Relaxed structures from a DFT study of interstitial H in amorphous In-Ga-Zn oxide (In:Ga:Zn = 3:1:1)

They can include metastable forms and reference structures, such as a clean host or a free molecule. Learned potentials proposed many of the starting structures, and made any amorphous part.

A periodic cell (Ga14HIn42O98Zn14, charge +1), relaxed in HSE06:
169
Lattice="12.9744 0 0 0 12.9744 0 0 0 12.9744" pbc="T T T"
Ga 11.955 4.276 0.007
O 2.972 7.828 0.086
O 1.571 0.786 0.328
O 10.058 4.229 0.539
In 1.089 6.89 0.459
O 4.606 0.402 0.606
In 3.323 1.977 0.559
O 11.882 2.451 0.649
O 5.159 3.221 0.614
O 8.118 1.543 0.714
In 10.521 11.724 0.828
O 0.271 5.048 1.057
O 12.382 10.69 1.122
O 5.96 7.527 1.319
In 1.009 12.081 1.307
In 9.975 2.252 1.433
Zn 5.048 5.101 1.389
O 2.453 10.687 1.418
In 6.265 9.658 1.524
Zn 8.99 5.505 1.591
O 11.599 7.384 1.576
In 6.967 2.925 1.764
O 7 5.018 1.781
Zn 3.884 7.553 1.799
O 9.516 10.469 2.167
O 10.308 0.277 2.273
O 3.508 5.691 2.34
O 6.764 11.625 2.318
O 1.22 7.714 2.399
O 2.777 2.308 2.503
In 12.614 9.061 2.529
In 5.261 12.948 2.45
Zn 12.246 5.77 2.615
O 4.349 9.235 2.708
O 8.802 3.068 2.936
Zn 6.923 6.829 2.957
O 5.855 1.812 3.148
O 8.921 6.75 3.056
Ga 3.018 10.465 3.213
In 8.647 12.072 3.239
O 0.454 12.874 3.178
In 2.474 4.148 3.286
O 7.09 9.068 3.421
O 3.532 12.325 3.412
In 9.252 8.884 3.608
Zn 11.603 0.459 3.745
O 1.186 10.128 3.816
O 11.144 4.802 3.882
O 0.81 5.186 3.938
In 2.086 0.954 3.979
Zn 1.604 6.922 4.12
O 11.337 8.727 4.115
Zn 5.013 8.536 4.456
O 8.426 0.545 4.71
Ga 5.182 2.449 4.704
O 4.113 3.969 4.736
O 5.981 6.721 4.658
O 8.917 10.672 4.847
O 11.229 1.988 4.929
In 9.082 2.531 4.916
O 1.414 2.758 4.872
In 9.732 5.945 4.859
Ga 0.332 11.385 4.931
O 3.289 7.444 4.975
O 11.561 11.918 4.974
In 12.525 3.769 5.059
O 3.672 10.261 5.116
Zn 7.04 10.334 5.073
O 3.848 1.331 5.32
Zn 4.147 12.315 5.398
O 8.991 7.805 5.52
O 1.599 12.535 5.646
In 4.349 5.801 5.684
O 6.628 2.533 5.832
O 8.565 4.456 5.781
O 6.009 11.845 5.794
In 2.147 9.05 5.913
O 0.739 7.424 5.971
In 11.763 8.262 6.064
O 6.092 9.005 6.224
In 7.222 7.279 6.393
O 0.352 10.083 6.357
In 10.161 11.309 6.423
In 7.351 0.43 6.517
In 2.779 2.859 6.508
O 11.09 6.321 6.501
Ga 7.054 4.073 6.787
O 2.61 5.063 6.904
In 11.387 1.445 7.065
O 9.261 1.857 7.093
O 12.366 3.311 7.085
O 5.944 5.598 7.095
In 4.903 10.347 7.211
Zn 0.979 6.073 7.335
O 8.418 11.812 7.401
Ga 2.039 12.69 7.427
O 10.885 9.587 7.463
O 3.831 12.18 7.505
O 1.812 1.486 7.719
O 3.249 9.176 7.654
O 4.381 3.387 7.806
O 11.49 12.451 7.794
O 8.107 6.677 8.219
In 10.149 6.21 8.325
In 12.766 10.379 8.343
O 6.42 0.837 8.385
O 7.195 3.613 8.571
Ga 3.382 4.825 8.684
O 12.803 5.707 8.802
O 1.37 11.653 8.806
Ga 5.589 2.507 9.01
In 9.134 2.493 9.114
Ga 2.555 8.466 9.147
O 5.825 10.71 9.109
In 12.331 3.724 9.166
O 3.004 6.66 9.167
O 0.727 8.634 9.225
O 11.329 1.861 9.258
Zn 10.099 9.308 9.322
In 7.75 11.806 9.32
In 4.832 12.684 9.344
O 1.891 3.859 9.441
O 10.215 4.431 9.415
In 6.601 5.765 9.379
Zn 2.327 1.934 9.549
O 10.79 7.594 9.698
O 4.163 1.573 9.826
O 9.103 0.321 9.946
In 11.132 12.807 9.941
O 4.719 4.877 10.021
O 11.553 10.702 10.033
O 8.528 10.043 10.123
In 12.726 7.044 10.371
O 1.02 0.822 10.512
O 5.872 7.49 10.614
Ga 1.806 12.146 10.568
O 3.528 8.956 10.655
O 6.159 2.762 10.924
In 5.742 9.526 10.863
O 3.589 11.901 10.851
H 7.081 3.099 11.016
O 6.531 12.554 10.99
O 8.8 2.735 11.143
Ga 1.659 4.259 11.236
O 7.539 5.381 11.165
In 3.786 6.815 11.207
O 12.919 3.51 11.388
In 9.451 4.79 11.492
O 1.619 6.051 11.503
In 8.094 0.764 11.8
Ga 4.925 3.922 11.77
O 11.393 5.827 11.869
In 12.31 10.133 11.908
O 1.238 10.946 11.851
O 3.064 3.38 12.007
Ga 8.777 10.052 11.966
O 11.667 12.673 12.064
In 12.925 1.415 12.19
O 12.817 8.123 12.183
Zn 5.032 12.224 12.206
O 10.404 9.275 12.401
O 4.982 5.667 12.484
In 6.949 6.917 12.495
O 7.28 9.163 12.511
In 2.946 9.873 12.531
O 8.931 11.812 12.5
O 4.995 10.312 12.736
Ga 10.777 7.443 12.885
O 9.042 6.724 12.954

A periodic cell (Ga14HIn42O98Zn14, charge +1), relaxed in r2SCAN:
169
Lattice="12.9744 0 0 0 12.9744 0 0 0 12.9744" pbc="T T T"
Ga 12.007 4.261 0.034
O 3.017 7.81 0.096
O 1.65 0.748 0.272
In 3.369 1.976 0.546
O 10.095 4.199 0.495
In 1.146 6.867 0.486
O 4.708 0.43 0.583
O 8.145 1.526 0.723
O 11.952 2.443 0.716
O 5.171 3.231 0.656
In 10.546 11.711 0.834
O 0.335 5.019 1.088
O 12.405 10.664 1.131
O 5.954 7.506 1.344
In 1.035 12.057 1.273
In 10.013 2.241 1.446
Zn 5.06 5.116 1.408
O 2.486 10.655 1.406
In 6.288 9.639 1.525
Zn 9.049 5.463 1.596
O 11.652 7.359 1.619
O 7.046 5.039 1.72
In 6.986 2.932 1.756
Zn 3.869 7.56 1.842
O 9.525 10.451 2.158
O 10.326 0.272 2.283
O 3.508 5.689 2.343
O 6.789 11.603 2.312
O 1.315 7.718 2.426
O 2.796 2.288 2.493
In 12.677 9.049 2.545
In 5.286 12.934 2.454
Zn 12.272 5.746 2.635
O 4.381 9.234 2.723
O 8.824 3.107 2.922
Zn 6.951 6.808 2.946
O 8.951 6.737 3.03
O 5.912 1.788 3.156
Ga 3.046 10.46 3.209
In 8.668 12.067 3.242
O 0.451 12.849 3.154
In 2.468 4.134 3.284
O 7.112 9.039 3.43
O 3.533 12.323 3.391
In 9.291 8.871 3.605
Zn 11.627 0.48 3.741
O 1.222 10.12 3.839
O 11.143 4.754 3.853
In 2.082 0.942 3.967
O 0.807 5.205 3.951
O 11.381 8.742 4.131
Zn 1.632 6.913 4.168
Zn 5.063 8.509 4.447
O 8.447 0.545 4.704
Ga 5.207 2.432 4.692
O 4.149 3.95 4.709
O 6.028 6.682 4.651
In 9.748 5.927 4.842
O 8.929 10.655 4.846
O 11.254 1.99 4.93
In 9.108 2.532 4.909
O 1.424 2.758 4.86
Ga 0.322 11.381 4.924
O 3.332 7.457 4.975
Zn 7.048 10.323 5.047
O 11.558 11.945 4.983
In 12.545 3.805 5.106
O 3.705 10.279 5.119
O 3.866 1.313 5.312
Zn 4.172 12.313 5.384
O 9.038 7.805 5.517
O 1.594 12.528 5.634
In 4.372 5.785 5.672
O 6.636 2.507 5.847
O 8.566 4.448 5.776
O 6.036 11.84 5.772
In 2.151 9.076 5.897
O 0.793 7.414 6.026
In 11.798 8.233 6.084
O 6.115 8.979 6.207
In 7.266 7.255 6.396
O 0.323 10.088 6.358
In 10.166 11.28 6.425
In 7.363 0.438 6.523
In 2.811 2.827 6.506
O 11.124 6.268 6.464
Ga 7.06 4.052 6.797
O 2.643 4.989 6.849
In 11.409 1.412 7.064
O 9.27 1.828 7.084
O 12.355 3.287 7.112
O 5.955 5.583 7.118
In 4.91 10.33 7.177
O 8.434 11.809 7.408
Ga 2.042 12.673 7.416
Zn 1.172 6.196 7.519
O 10.863 9.547 7.492
O 3.838 12.181 7.473
O 1.77 1.472 7.697
O 3.223 9.22 7.662
O 11.499 12.422 7.828
O 4.404 3.338 7.888
O 8.167 6.658 8.218
In 10.232 6.193 8.324
In 12.721 10.423 8.349
O 6.439 0.794 8.434
O 7.237 3.606 8.574
Ga 3.374 4.806 8.648
O 12.735 5.737 8.782
O 1.391 11.633 8.806
O 2.704 6.641 8.927
Ga 5.588 2.447 9.118
In 9.125 2.509 9.095
Ga 2.5 8.486 9.13
O 5.83 10.686 9.078
In 12.377 3.717 9.177
O 11.298 1.868 9.289
O 0.676 8.702 9.291
Zn 10.061 9.275 9.336
In 7.746 11.824 9.317
In 4.805 12.614 9.344
O 1.854 3.842 9.423
In 6.624 5.745 9.369
Zn 2.289 1.909 9.527
O 10.231 4.415 9.467
O 4.089 1.47 9.842
O 10.754 7.574 9.78
O 9.073 0.375 10.001
O 4.619 5.059 10.019
In 11.12 12.822 9.985
O 8.484 10.024 10.144
O 11.492 10.709 10.058
In 12.743 7.045 10.393
O 0.954 0.799 10.476
O 5.901 7.486 10.607
O 3.521 8.874 10.625
Ga 1.796 12.146 10.57
O 6.132 2.8 10.893
In 5.829 9.519 10.854
O 3.565 11.799 10.874
O 6.494 12.464 11.009
H 7.646 3.048 11.099
O 8.643 2.808 11.161
Ga 1.694 4.252 11.235
O 7.575 5.405 11.159
In 3.814 6.795 11.203
O 12.948 3.503 11.413
In 9.521 4.947 11.49
O 1.668 6.054 11.484
In 8 0.69 11.85
Ga 4.99 3.904 11.777
O 11.488 5.837 11.906
In 12.318 10.121 11.903
O 1.227 10.963 11.876
O 3.102 3.388 11.995
Ga 8.794 10.029 11.987
O 11.669 12.681 12.109
In 12.958 1.413 12.214
O 12.842 8.117 12.23
Zn 4.978 12.173 12.224
O 10.424 9.275 12.438
O 5.032 5.647 12.497
In 6.963 6.885 12.53
In 2.956 9.85 12.49
O 8.927 11.791 12.513
O 7.319 9.119 12.55
O 5.017 10.264 12.724
Ga 10.848 7.457 12.921
O 9.113 6.711 12.952

A periodic cell (Ga14HIn42O98Zn14, charge +1), relaxed in r2SCAN:
169
Lattice="12.9744 0 0 0 12.9744 0 0 0 12.9744" pbc="T T T"
Ga 12.007 4.226 0.022
O 2.95 7.805 0.114
O 1.605 0.757 0.282
O 10.114 4.229 0.516
In 1.038 6.874 0.483
O 4.676 0.438 0.578
In 3.329 1.979 0.557
O 11.891 2.392 0.645
O 8.074 1.573 0.683
O 5.142 3.241 0.687
In 10.457 11.72 0.831
O 0.326 4.975 1.092
O 5.855 7.467 1.239
O 12.364 10.696 1.157
Zn 5.048 5.2 1.333
In 1.007 12.073 1.294
In 9.95 2.234 1.391
O 2.459 10.669 1.428
In 6.25 9.613 1.464
Zn 9.052 5.485 1.572
O 11.754 7.345 1.554
O 7.044 5.073 1.692
In 6.948 2.961 1.779
Zn 3.718 7.597 1.936
O 9.469 10.461 2.17
O 10.26 0.28 2.282
O 3.479 5.686 2.294
O 6.741 11.584 2.282
O 1.362 7.76 2.397
In 5.274 12.947 2.448
O 2.769 2.29 2.503
In 12.692 9.07 2.542
Zn 12.227 5.7 2.612
O 4.38 9.255 2.735
O 8.795 3.095 2.912
Zn 6.933 6.831 2.888
O 8.975 6.716 3.029
O 5.881 1.801 3.175
Ga 3.061 10.482 3.225
O 0.441 12.859 3.171
In 2.462 4.149 3.263
O 7.109 8.891 3.27
In 8.572 12.03 3.268
O 3.533 12.333 3.414
In 9.22 8.868 3.6
Zn 11.584 0.453 3.712
O 11.111 4.715 3.832
O 0.776 5.195 3.928
O 1.245 10.119 3.852
In 2.074 0.951 3.979
Zn 1.611 6.898 4.119
O 11.345 8.737 4.071
Zn 5.316 8.666 4.397
O 8.429 0.521 4.732
Ga 5.168 2.464 4.706
O 4.117 3.994 4.713
O 6.041 6.728 4.663
In 9.734 5.906 4.829
O 11.231 1.966 4.927
In 9.085 2.522 4.887
O 1.407 2.771 4.866
O 3.314 7.466 4.886
O 8.965 10.632 4.868
Ga 0.347 11.385 4.929
O 11.581 11.925 4.958
In 12.513 3.766 5.064
O 3.725 10.302 5.168
O 3.836 1.336 5.316
Zn 4.174 12.349 5.416
O 9.06 7.798 5.533
O 1.579 12.555 5.648
In 4.36 5.847 5.659
O 6.635 2.544 5.82
O 8.574 4.44 5.804
Zn 7.367 10.548 5.849
O 0.737 7.401 5.938
In 2.16 9.029 5.852
O 6.011 11.95 5.902
In 11.747 8.233 6.019
O 6.203 9.056 6.262
O 11.156 6.241 6.436
In 7.269 7.25 6.395
O 0.353 10.071 6.351
In 10.246 11.297 6.43
In 2.767 2.857 6.508
In 7.353 0.537 6.568
Ga 7.041 4.065 6.804
O 2.624 5.087 6.917
In 11.403 1.428 7.061
O 9.251 1.811 7.083
O 12.357 3.305 7.098
O 5.948 5.598 7.123
In 4.809 10.316 7.188
Zn 0.945 6.026 7.278
O 8.371 11.68 7.331
Ga 1.992 12.693 7.435
O 10.893 9.53 7.475
O 3.778 12.179 7.514
O 3.263 9.012 7.614
O 1.739 1.492 7.722
O 4.407 3.317 7.745
O 11.45 12.444 7.814
O 8.174 6.664 8.216
In 10.229 6.183 8.282
In 12.792 10.28 8.362
O 6.478 0.817 8.476
O 7.259 3.592 8.581
Ga 3.468 4.751 8.672
O 12.786 5.699 8.764
O 1.348 11.613 8.799
O 5.802 10.675 9.044
In 9.14 2.516 9.097
Ga 2.615 8.33 9.138
Ga 5.605 2.589 9.19
In 12.387 3.69 9.184
O 0.784 8.532 9.199
O 11.299 1.847 9.285
O 3.199 6.55 9.271
Zn 10.079 9.262 9.329
In 7.708 11.828 9.292
In 4.816 12.684 9.327
O 1.909 3.854 9.432
O 10.266 4.425 9.423
In 6.638 5.759 9.381
Zn 2.318 1.919 9.543
O 10.783 7.556 9.736
O 4.138 1.566 9.844
O 4.922 4.525 9.923
O 9.009 0.399 9.976
O 11.528 10.671 10.007
In 11.048 12.783 9.96
O 8.53 10.067 10.098
In 12.756 7.014 10.38
O 0.984 0.802 10.464
O 5.878 7.459 10.598
O 3.521 8.93 10.647
Ga 1.783 12.13 10.551
In 5.747 9.522 10.827
O 3.558 11.862 10.826
O 6.433 12.385 10.989
O 6.307 2.539 11.057
O 8.828 2.873 11.184
H 7.848 3.106 11.187
Ga 1.71 4.246 11.242
O 7.616 5.396 11.158
In 3.8 6.823 11.32
O 12.959 3.485 11.393
In 9.576 4.986 11.473
O 1.598 6.046 11.508
In 7.786 0.81 11.785
Ga 5.071 3.763 11.776
O 11.519 5.835 11.894
In 12.274 10.202 11.923
O 1.222 10.96 11.868
O 3.114 3.357 11.983
Ga 8.748 10.094 11.953
O 11.667 12.6 12.061
In 12.929 1.375 12.167
O 12.784 8.166 12.179
Zn 4.917 12.168 12.224
O 5.035 5.562 12.384
O 10.382 9.339 12.445
In 6.978 6.894 12.494
O 7.283 9.136 12.476
In 2.912 9.843 12.521
O 8.863 11.856 12.482
O 4.966 10.263 12.723
O 9.141 6.752 12.931
Ga 10.863 7.512 12.888

A periodic cell (Ga14HIn42O98Zn14, charge +1), relaxed in HSE06:
169
Lattice="12.9744 0 0 0 12.9744 0 0 0 12.9744" pbc="T T T"
O 2.893 7.799 0.148
O 1.571 0.774 0.32
O 10.099 4.24 0.51
In 0.966 6.879 0.461
O 4.609 0.416 0.59
In 3.315 1.993 0.571
O 11.841 2.384 0.576
O 8.065 1.605 0.658
O 5.132 3.249 0.692
In 10.463 11.702 0.85
O 0.281 4.981 1.065
O 5.973 7.463 1.191
O 12.379 10.702 1.164
Zn 5.09 5.28 1.313
In 1.013 12.085 1.325
In 9.935 2.228 1.378
O 2.447 10.676 1.447
O 11.782 7.362 1.524
In 6.224 9.591 1.451
Zn 9.015 5.508 1.551
In 6.934 2.956 1.783
O 7.044 5.041 1.766
Zn 3.476 7.597 2.069
O 9.491 10.464 2.203
O 10.264 0.273 2.273
O 3.513 5.67 2.316
O 6.732 11.577 2.275
O 1.333 7.718 2.421
In 5.272 12.939 2.43
O 2.755 2.289 2.512
Zn 12.212 5.67 2.599
In 12.688 9.074 2.554
O 4.352 9.22 2.72
O 8.796 3.048 2.908
Zn 6.947 6.849 2.89
O 8.993 6.727 3.034
O 5.871 1.785 3.164
Ga 3.068 10.48 3.239
O 0.463 12.868 3.188
In 2.503 4.144 3.271
O 7.106 8.92 3.261
In 8.558 12.012 3.275
O 3.56 12.319 3.434
In 9.214 8.868 3.616
Zn 11.582 0.422 3.718
O 11.126 4.731 3.875
O 0.782 5.128 3.904
O 1.249 10.109 3.85
In 2.09 0.95 3.995
O 11.351 8.704 4.075
Zn 1.509 6.855 4.181
Zn 5.349 8.715 4.388
O 8.432 0.509 4.731
Ga 5.175 2.45 4.701
O 4.135 3.986 4.716
O 6.01 6.775 4.658
In 9.72 5.901 4.837
O 11.225 1.952 4.928
In 9.083 2.509 4.875
O 1.427 2.754 4.895
O 3.244 7.415 4.878
O 8.975 10.633 4.88
Ga 0.378 11.37 4.947
O 11.611 11.892 4.96
In 12.524 3.721 5.052
O 3.748 10.256 5.166
O 3.845 1.332 5.317
Zn 4.188 12.338 5.426
O 9.018 7.783 5.521
In 4.359 5.846 5.632
O 1.612 12.541 5.65
O 6.633 2.525 5.818
O 8.556 4.424 5.772
In 2.184 8.996 5.864
Zn 7.393 10.554 5.896
O 6.022 11.944 5.923
O 0.71 7.392 5.976
In 11.734 8.218 6.025
O 6.218 9.067 6.29
In 7.239 7.249 6.388
O 0.413 10.062 6.362
In 10.265 11.308 6.427
In 2.79 2.848 6.519
O 11.095 6.27 6.468
In 7.361 0.532 6.563
Ga 7.036 4.052 6.794
O 2.648 5.086 6.923
In 11.371 1.451 7.066
O 9.24 1.828 7.084
O 12.349 3.3 7.091
O 5.943 5.585 7.083
In 4.819 10.305 7.206
Zn 0.97 6.009 7.308
O 8.398 11.695 7.334
O 10.936 9.551 7.45
Ga 2.009 12.689 7.436
O 3.787 12.154 7.518
O 3.282 8.994 7.627
O 1.785 1.484 7.728
O 4.418 3.316 7.745
O 11.425 12.482 7.799
O 8.126 6.663 8.207
In 10.164 6.192 8.291
In 12.843 10.241 8.359
O 6.507 0.791 8.474
O 7.259 3.588 8.569
Ga 3.483 4.748 8.675
O 12.815 5.674 8.788
O 1.345 11.621 8.795
In 9.131 2.519 9.096
O 5.811 10.677 9.058
Ga 5.612 2.615 9.204
In 12.351 3.696 9.177
Ga 2.636 8.309 9.152
O 0.807 8.502 9.19
O 11.289 1.856 9.287
O 3.218 6.54 9.304
Zn 10.123 9.295 9.312
In 7.708 11.857 9.283
In 4.833 12.696 9.309
O 1.943 3.855 9.437
O 10.249 4.434 9.411
In 6.615 5.77 9.382
Zn 2.34 1.924 9.554
O 10.787 7.567 9.693
O 4.168 1.566 9.829
O 4.942 4.52 9.912
In 11.048 12.778 9.938
O 9.022 0.407 9.985
O 11.584 10.679 9.98
O 8.604 10.143 10.075
In 12.737 7.009 10.362
O 1.03 0.794 10.49
Ga 1.803 12.112 10.546
O 5.865 7.483 10.59
O 3.505 8.916 10.681
In 5.699 9.537 10.829
O 3.581 11.868 10.79
O 6.451 12.405 10.996
O 6.312 2.566 11.062
O 7.645 5.466 11.128
O 8.805 2.894 11.163
H 7.818 3.1 11.167
Ga 1.705 4.249 11.233
O 12.959 3.48 11.372
In 3.778 6.827 11.36
In 9.567 4.979 11.473
O 1.583 6.045 11.517
In 7.809 0.809 11.784
Ga 5.06 3.763 11.793
O 11.498 5.834 11.87
Ga 8.756 10.146 11.925
In 12.281 10.231 11.915
O 1.247 10.934 11.855
O 3.102 3.353 11.989
O 11.679 12.58 12.03
O 12.745 8.175 12.143
In 12.931 1.359 12.154
Zn 4.916 12.184 12.206
O 5.035 5.566 12.36
In 7.019 6.972 12.428
O 7.274 9.201 12.414
O 10.384 9.382 12.441
O 8.883 11.884 12.507
In 2.904 9.825 12.564
O 4.944 10.27 12.728
O 9.151 6.781 12.924
Ga 10.861 7.542 12.871
Ga 11.985 4.218 12.961

A periodic cell (Ga14HIn42O98Zn14, charge +1), relaxed in r2SCAN:
169
Lattice="12.9744 0 0 0 12.9744 0 0 0 12.9744" pbc="T T T"
Ga 12.035 4.237 0.036
O 2.985 7.796 0.109
O 1.631 0.76 0.295
O 10.143 4.246 0.538
In 1.07 6.876 0.484
O 4.706 0.442 0.592
In 3.357 1.984 0.566
O 8.114 1.577 0.706
O 11.921 2.404 0.658
O 5.181 3.236 0.69
In 10.497 11.728 0.822
O 0.359 4.982 1.105
O 12.39 10.699 1.16
O 5.946 7.497 1.323
In 1.027 12.08 1.309
In 9.988 2.254 1.418
Zn 5.075 5.164 1.367
O 2.456 10.652 1.437
In 6.264 9.633 1.528
Zn 9.074 5.505 1.582
O 11.78 7.353 1.568
O 7.074 5.067 1.704
In 6.985 2.96 1.801
Zn 3.75 7.575 1.907
O 9.493 10.464 2.158
O 10.307 0.285 2.282
O 3.533 5.68 2.348
O 1.395 7.748 2.411
O 6.761 11.593 2.362
O 2.797 2.285 2.516
In 12.728 9.073 2.546
In 5.285 12.957 2.467
Zn 12.274 5.711 2.629
O 4.37 9.229 2.741
O 8.828 3.096 2.943
Zn 6.949 6.811 2.938
O 8.968 6.755 3.033
O 5.903 1.806 3.188
Ga 3.05 10.47 3.235
O 0.451 12.861 3.187
In 2.488 4.138 3.288
In 8.655 12.074 3.255
O 7.104 9.026 3.431
O 3.535 12.327 3.406
In 9.287 8.882 3.602
Zn 11.607 0.46 3.741
O 11.145 4.74 3.846
O 1.227 10.125 3.855
In 2.09 0.944 3.994
O 0.813 5.198 3.954
Zn 1.639 6.911 4.143
O 11.386 8.728 4.086
Zn 5.084 8.495 4.451
O 8.457 0.535 4.732
Ga 5.204 2.442 4.735
O 4.132 3.96 4.749
O 6.051 6.665 4.663
In 9.759 5.918 4.836
O 11.261 1.976 4.938
In 9.104 2.529 4.929
O 1.433 2.766 4.881
O 8.93 10.648 4.856
Ga 0.328 11.382 4.944
O 3.342 7.443 4.965
Zn 7.045 10.334 5.047
O 11.557 11.92 4.983
In 12.537 3.769 5.085
O 3.696 10.285 5.146
O 3.865 1.312 5.33
Zn 4.181 12.317 5.409
O 9.079 7.799 5.528
In 4.387 5.792 5.711
O 1.583 12.54 5.659
O 6.67 2.523 5.846
O 8.589 4.46 5.811
O 6.04 11.84 5.796
In 2.168 9.048 5.916
O 0.772 7.408 5.959
In 11.776 8.246 6.045
O 6.13 8.978 6.2
O 11.18 6.253 6.45
In 7.29 7.262 6.399
O 0.346 10.066 6.363
In 10.171 11.278 6.441
In 7.371 0.438 6.55
In 2.801 2.844 6.525
Ga 7.071 4.054 6.822
O 2.643 5.068 6.934
In 11.427 1.408 7.074
O 9.296 1.839 7.09
O 12.394 3.288 7.113
O 5.984 5.596 7.142
In 4.923 10.32 7.196
Zn 0.98 6.032 7.3
O 8.446 11.808 7.427
Ga 2.042 12.676 7.436
O 10.885 9.532 7.488
O 3.835 12.167 7.499
O 3.304 9.084 7.647
O 1.788 1.475 7.732
O 4.436 3.33 7.783
O 11.488 12.418 7.829
O 8.193 6.682 8.227
In 10.246 6.192 8.292
O 6.462 0.82 8.443
In 12.77 10.342 8.362
O 7.277 3.598 8.603
Ga 3.479 4.764 8.699
O 12.813 5.705 8.776
O 1.389 11.608 8.803
In 9.165 2.52 9.105
O 5.838 10.681 9.079
Ga 5.635 2.553 9.181
In 12.405 3.695 9.191
Ga 2.627 8.38 9.15
O 0.792 8.575 9.202
O 11.323 1.849 9.299
O 3.181 6.582 9.252
Zn 10.081 9.26 9.346
In 7.744 11.828 9.335
In 4.836 12.675 9.338
O 1.929 3.852 9.447
O 10.29 4.433 9.433
In 6.667 5.766 9.395
Zn 2.34 1.918 9.555
O 10.802 7.558 9.752
O 4.157 1.558 9.861
O 9.027 0.427 10.021
O 4.909 4.611 9.968
O 11.524 10.677 10.03
In 11.058 12.79 9.97
O 8.532 10.047 10.139
In 12.786 7.034 10.377
O 1.01 0.802 10.478
O 5.907 7.469 10.625
Ga 1.81 12.13 10.557
O 3.55 8.934 10.666
O 3.584 11.858 10.842
In 5.779 9.528 10.86
O 6.318 2.567 11.045
O 6.456 12.415 11.006
O 8.842 2.898 11.196
H 7.864 3.138 11.183
O 7.638 5.412 11.179
Ga 1.73 4.248 11.256
In 3.834 6.811 11.296
O 0.006 3.49 11.406
In 9.601 4.998 11.484
O 1.624 6.05 11.511
In 7.811 0.833 11.806
Ga 5.096 3.792 11.784
O 11.547 5.843 11.907
In 12.303 10.199 11.926
O 1.247 10.96 11.873
O 3.141 3.379 12.007
Ga 8.77 10.088 11.991
O 11.689 12.614 12.073
In 12.954 1.381 12.178
O 12.818 8.168 12.189
Zn 4.942 12.172 12.237
O 5.066 5.591 12.434
In 7 6.903 12.527
O 7.302 9.144 12.531
O 10.413 9.338 12.46
In 2.937 9.842 12.531
O 8.882 11.856 12.499
O 4.991 10.272 12.759
O 9.169 6.76 12.944
Ga 10.894 7.514 12.898
